Relaxed point defects in Y3Al5O12 (Ia-3d)

Each is one defect in a periodic cell, named by the atoms that it adds and removes. Nearby atoms may have rearranged, and its site needn't be the most stable one. Unless it was free, the lattice is the bulk crystal's, which may come from another functional.

Ca in place of one Y atom (Al20CaO48Y11, charge +2, atomic moments summing to 0.9 μB), loosely relaxed in r2SCAN:
80
Lattice="6.0052 6.0052 -6.0052 6.0052 6.0052 6.0052 6.0052 -6.0052 -6.0052" pbc="T T T"
O 11.605 0.604 -10.257
Al 10.509 -0.021 -9.019
O 13.228 2.481 -8.646
O 9.385 1.209 -8.42
Al 11.996 3.004 -7.513
O 8.426 3.333 -7.209
O 7.8 -0.37 -6.621
O 11.431 1.75 -6.406
O 12.572 4.213 -6.368
O 6.676 -4.312 -6.328
Y 14.94 4.512 -6.061
Al 9.004 -1.495 -6.004
Y 9.026 1.458 -6.036
Al 9.121 4.352 -5.974
Al 11.989 5.992 -5.987
O 6.588 1.799 -5.677
O 10.232 -0.383 -5.396
O 13.761 6.398 -5.429
O 7.712 5.025 -4.986
O 8.401 -2.632 -4.804
O 14.456 2.644 -4.798
O 9.778 3.265 -4.782
Al 5.903 3.033 -4.65
Y 6.004 -3.004 -4.481
Y 12.088 2.95 -4.501
O 6.388 -0.591 -4.226
O 12.378 0.59 -4.188
O 11.652 5.393 -4.228
O 7.341 3.97 -3.959
O 9.408 7.229 -3.689
O 8.604 1.282 -3.59
O 15.372 4.785 -3.619
O 4.896 2.472 -3.358
O 13.218 8.396 -3.375
Al 8.989 -2.979 -3.013
Y 4.503 -0.027 -3.033
Al 7.492 0.029 -2.997
Y 10.51 -0.001 -3.007
Al 3.027 3.023 -3.021
Al 9.19 2.996 -3.008
Al 10.516 6.001 -3.028
Y 13.511 6 -3.011
Ca 7.505 6.183 -2.831
O 4.772 -2.39 -2.636
O 10.864 2.351 -2.586
O 13.262 3.582 -2.611
O 8.642 -1.183 -2.416
O 2.681 1.232 -2.419
O 9.421 4.763 -2.404
O 6.328 0.588 -1.773
O 5.611 5.32 -1.787
O 11.635 6.6 -1.797
Y 5.99 2.981 -1.451
Al 12.082 2.958 -1.466
Y 11.999 8.989 -1.54
O 8.338 2.688 -1.315
O 9.597 8.615 -1.253
O 3.622 3.366 -1.205
O 10.147 0.422 -0.661
O 4.112 -0.353 -0.532
O 7.793 6.374 -0.523
O 11.446 4.18 -0.361
Al 8.931 1.54 -0.052
Al 11.812 0.013 -0.015
Y 3.02 1.554 -0.034
Y 9.013 4.532 -0.006
Al 6.024 5.992 0.019
Al 12.019 5.996 -0.016
Al 9.03 7.506 -0.003
O 11.259 10.243 0.276
O 5.383 1.803 0.359
O 6.619 4.206 0.369
O 10.245 6.375 0.612
O 9.569 2.645 1.173
Al 6.011 3.007 1.501
O 8.63 4.785 2.411
O 4.783 3.612 2.616
Al 9.002 2.993 2.993
Al 7.522 6.012 3.029
O 6.41 5.424 4.287

Ca in place of one Y atom (Al40CaO96Y23, charge -1), relaxed in r2SCAN:
160
Lattice="0 0 -12.0105 0 12.0105 0 12.0105 0 0" pbc="T T T"
Al 0.005 0.002 -11.997
Al 6.006 0 -12.009
Y 2.995 1.49 -11.976
Y 9.011 4.504 -12.006
Al 0.001 6.001 -12.008
Y 3 7.507 -12.005
Al 9.004 7.508 -12.008
Y 9.017 10.511 -12.003
O 0.6 7.788 -11.652
O 5.415 1.79 -11.65
O 6.61 4.218 -11.643
O 11.398 10.215 -11.64
O 1.783 11.639 -11.473
O 7.797 0.369 -11.408
O 4.22 5.636 -11.417
O 10.22 6.376 -11.406
O 9.599 2.642 -10.798
O 2.397 3.384 -10.8
O 8.397 8.638 -10.795
O 3.615 9.378 -10.804
Y 0.008 2.968 -10.498
Al 6 3.004 -10.509
Al 0.001 8.998 -10.509
Y 5.997 9.016 -10.507
O 11.6 0.631 -10.251
O 0.369 5.409 -10.222
O 6.376 6.608 -10.227
O 5.639 11.407 -10.223
O 3.413 1.243 -9.639
O 8.635 4.792 -9.613
O 2.647 7.211 -9.622
O 9.375 10.796 -9.611
O 7.216 2.4 -9.377
O 4.795 3.624 -9.377
O 10.785 8.4 -9.38
O 1.22 9.545 -9.38
Ca 1.501 0 -9.008
Al 4.484 0 -9.008
Y 7.507 -0.001 -9.009
Al 10.53 0 -9.008
Al 2.998 2.989 -9.01
Al 9.007 3.001 -9.008
Al 1.507 6.005 -9.008
Y 4.504 6.005 -9.008
Al 7.504 6.005 -9.008
Y 10.512 6.005 -9.008
Al 2.998 9.021 -9.006
Al 9.007 9.01 -9.008
O 1.22 2.465 -8.636
O 10.785 3.611 -8.636
O 4.795 8.387 -8.639
O 7.216 9.61 -8.639
O 9.374 1.215 -8.406
O 2.647 4.8 -8.393
O 8.635 7.219 -8.403
O 3.413 10.767 -8.377
O 5.639 0.602 -7.793
O 6.376 5.403 -7.79
O 0.369 6.602 -7.794
O 11.6 11.379 -7.765
Al 0.001 3.012 -7.507
Y 5.997 2.994 -7.509
Y 0.008 9.043 -7.518
Al 6.001 9.006 -7.507
O 3.615 2.632 -7.212
O 8.397 3.372 -7.221
O 2.397 8.627 -7.216
O 9.599 9.369 -7.218
O 10.22 5.635 -6.609
O 4.22 6.375 -6.599
O 7.797 11.641 -6.608
O 1.782 0.372 -6.543
O 11.398 1.796 -6.376
O 0.6 4.223 -6.364
O 6.61 7.792 -6.373
O 5.415 10.22 -6.366
Al 6.006 -0.001 -6.008
Al 3.002 1.501 -5.996
Y 9.016 1.499 -6.014
Y 3 4.503 -6.012
Al 9.005 4.502 -6.008
Al 0.001 6.01 -6.008
Al 6.006 6.005 -6.005
Al 3.004 7.509 -5.998
Y 9.011 7.506 -6.01
Y 2.995 10.521 -6.04
Al 9.013 10.51 -6.004
Al 0.005 12.008 -6.019
O 6.616 1.787 -5.636
O 5.405 4.217 -5.635
O 11.402 7.791 -5.642
O 0.606 10.218 -5.625
O 4.229 0.372 -5.397
O 7.793 5.635 -5.399
O 1.789 6.375 -5.395
O 10.219 11.642 -5.384
O 2.403 2.644 -4.785
O 9.609 3.373 -4.791
O 3.611 8.644 -4.789
O 8.404 9.375 -4.79
Y 0.003 2.996 -4.505
Al 6.009 3 -4.505
Al -0.001 9.001 -4.507
Y 6.003 9.012 -4.504
O 0.356 0.614 -4.208
O 11.639 5.404 -4.218
O 5.639 6.61 -4.216
O 6.378 11.406 -4.216
O 8.637 1.218 -3.605
O 3.375 4.791 -3.605
O 9.375 7.218 -3.608
O 2.634 10.796 -3.599
O 4.794 2.398 -3.373
O 7.221 3.609 -3.372
O 1.214 8.397 -3.373
O 10.793 9.601 -3.372
Al 1.495 0 -3.003
Y 4.502 0 -3.002
Al 7.509 0 -3.003
Y 10.51 0 -3.002
Al 3.003 3 -2.998
Al 9.008 3.003 -3.003
Y 1.502 6.005 -3.003
Al 4.506 6.005 -3.003
Y 7.507 6.005 -3.003
Al 10.509 6.005 -3.003
Al 3.003 9.01 -3.007
Al 9.008 9.007 -3.003
O 10.793 2.409 -2.633
O 1.214 3.613 -2.633
O 7.221 8.401 -2.634
O 4.794 9.612 -2.632
O 2.634 1.214 -2.406
O 9.375 4.792 -2.398
O 3.375 7.22 -2.402
O 8.637 10.792 -2.4
O 6.378 0.605 -1.789
O 5.639 5.401 -1.79
O 11.639 6.606 -1.788
O 0.356 11.396 -1.797
Al 0 3.01 -1.499
Y 6.003 2.998 -1.501
Y 0.003 9.014 -1.501
Al 6.01 9.01 -1.501
O 8.404 2.636 -1.216
O 3.611 3.366 -1.217
O 9.609 8.637 -1.215
O 2.403 9.366 -1.22
O 10.219 0.369 -0.621
O 1.789 5.635 -0.611
O 7.793 6.374 -0.607
O 4.229 11.639 -0.608
O 0.606 1.792 -0.381
O 11.402 4.219 -0.364
O 5.405 7.793 -0.371
O 6.616 10.223 -0.37
Al 9.013 1.501 -0.002
Al 3.004 4.501 -0.007
Al 6.006 6.005 -0.001
Al 3.002 10.51 -0.009

Ca in place of one Y atom (Al40CaO96Y23, charge +1), relaxed in r2SCAN:
160
Lattice="0 0 -12.0105 0 12.0105 0 12.0105 0 0" pbc="T T T"
Al 8.954 1.51 -12.004
Al 3.107 10.365 -11.992
Al 5.983 12.005 -11.992
O 5.398 1.79 -11.656
O 0.579 7.795 -11.681
O 11.257 10.224 -11.739
O 6.611 4.212 -11.648
O 7.762 0.358 -11.408
O 4.22 5.633 -11.401
O 10.233 6.365 -11.407
O 1.694 11.035 -11.027
O 9.599 2.624 -10.8
O 2.386 3.39 -10.808
O 8.446 8.63 -10.811
O 3.755 9.282 -10.794
Al 11.905 9.027 -10.655
Y -0.001 2.974 -10.484
Al 6.006 3.001 -10.514
Y 6.073 8.96 -10.521
O 11.616 0.592 -10.255
O 0.382 5.419 -10.226
O 6.394 6.604 -10.239
O 5.631 11.395 -10.228
O 1.306 9.998 -9.988
O 3.383 1.238 -9.684
O 8.643 4.782 -9.619
O 2.605 7.295 -9.606
O 9.382 10.79 -9.624
O 7.219 2.389 -9.384
O 4.791 3.615 -9.385
O 10.902 8.472 -9.36
Al 4.477 0.008 -9.036
Al 3 3.015 -9.018
Al 9.005 2.991 -9.008
Al 1.504 6.036 -9.007
Y 4.522 5.991 -9.009
Al 7.527 6.007 -9.018
Y 10.523 5.968 -9.005
Al 3.197 9.006 -9.004
Al 9.03 9.027 -9.014
Y 7.506 12.009 -9.01
Al 10.536 11.983 -9
Ca 1.501 0.163 -8.846
O 7.251 9.611 -8.65
O 1.219 2.491 -8.629
O 10.787 3.609 -8.636
O 4.867 8.363 -8.619
O 9.393 1.202 -8.407
O 2.65 4.827 -8.418
O 8.681 7.228 -8.441
O 3.397 10.764 -8.417
O 5.62 0.601 -7.807
O 6.384 5.413 -7.804
O 0.36 6.621 -7.79
O 11.63 11.335 -7.77
Y 6.002 2.993 -7.515
Al 12.004 3.021 -7.492
Al 6.06 9.015 -7.499
Y 11.966 9.008 -7.435
O 2.351 8.672 -7.316
O 3.599 2.632 -7.229
O 8.402 3.361 -7.223
O 9.615 9.363 -7.218
O 10.221 5.63 -6.608
O 4.214 6.398 -6.63
O 7.794 11.635 -6.619
O 1.783 0.379 -6.518
O 11.414 1.779 -6.376
O 0.605 4.224 -6.359
O 6.64 7.788 -6.374
O 5.414 10.219 -6.385
Al 2.977 7.527 -6.061
Al 6.008 0 -6.018
Al 3.009 1.516 -5.987
Y 9.011 1.493 -6.016
Y 3.002 4.517 -6.018
Al 9.009 4.489 -6.004
Al 6.005 6.005 -6.015
Al 12.007 5.997 -6.008
Y 8.995 7.491 -6.004
Y 3.003 10.535 -6.034
Al 9.007 10.505 -6.007
Al 0.003 12.001 -5.993
O 5.393 4.22 -5.651
O 6.611 1.785 -5.647
O 11.396 7.803 -5.637
O 0.617 10.211 -5.618
O 4.226 0.372 -5.399
O 7.791 5.621 -5.405
O 1.78 6.396 -5.426
O 10.222 11.634 -5.394
O 2.398 2.649 -4.784
O 9.62 3.358 -4.788
O 3.578 8.655 -4.838
O 8.402 9.371 -4.796
Y 0 2.99 -4.491
Al 6.004 3.004 -4.519
Al 0.001 9.007 -4.495
Y 6 9.004 -4.516
O 0.353 0.591 -4.182
O 11.649 5.398 -4.223
O 5.633 6.609 -4.233
O 6.37 11.4 -4.227
O 8.629 1.205 -3.595
O 3.365 4.785 -3.61
O 9.38 7.207 -3.624
O 2.621 10.793 -3.589
O 4.792 2.401 -3.379
O 7.222 3.603 -3.387
O 1.212 8.392 -3.372
O 10.793 9.618 -3.376
Al 1.499 0.001 -2.972
Y 4.49 0.004 -3.04
Y 10.491 -0.001 -3.017
Al 3.006 3.001 -3.011
Al 9.008 2.994 -3.003
Y 1.501 5.995 -3.013
Al 4.506 5.997 -3.02
Y 7.506 5.992 -3.016
Al 10.507 5.988 -3.011
Al 3.002 9 -3.027
Al 8.997 8.993 -3.018
Al 7.487 12.001 -3.001
O 7.213 8.391 -2.651
O 10.799 2.379 -2.611
O 1.223 3.583 -2.613
O 4.78 9.612 -2.643
O 2.642 1.219 -2.388
O 9.38 4.776 -2.399
O 3.374 7.214 -2.422
O 8.619 10.78 -2.405
O 6.332 0.567 -1.78
O 5.633 5.385 -1.801
O 11.639 6.586 -1.794
O 0.397 11.413 -1.714
Al 0.025 2.947 -1.481
Y 6.018 3.004 -1.517
Al 5.996 8.984 -1.523
Y 11.995 8.983 -1.547
O 8.373 2.635 -1.22
O 3.617 3.372 -1.205
O 9.599 8.613 -1.246
O 2.424 9.338 -1.214
O 10.147 0.389 -0.646
O 1.791 5.637 -0.617
O 7.799 6.357 -0.618
O 4.111 11.659 -0.537
O 11.436 4.17 -0.353
O 5.414 7.762 -0.396
O 6.567 10.208 -0.378
O 0.652 1.692 -0.336
Al 11.817 0.003 -0.002
Y 3.046 1.573 0
Al 3.001 4.513 -0.002
Y 9.013 4.492 -0.004
Al 0.001 5.982 -0.009
Al 6.016 5.991 -0.015
Y 3.017 7.462 -0.026
Al 9.017 7.485 -0.025
Y 8.941 10.498 -0.048
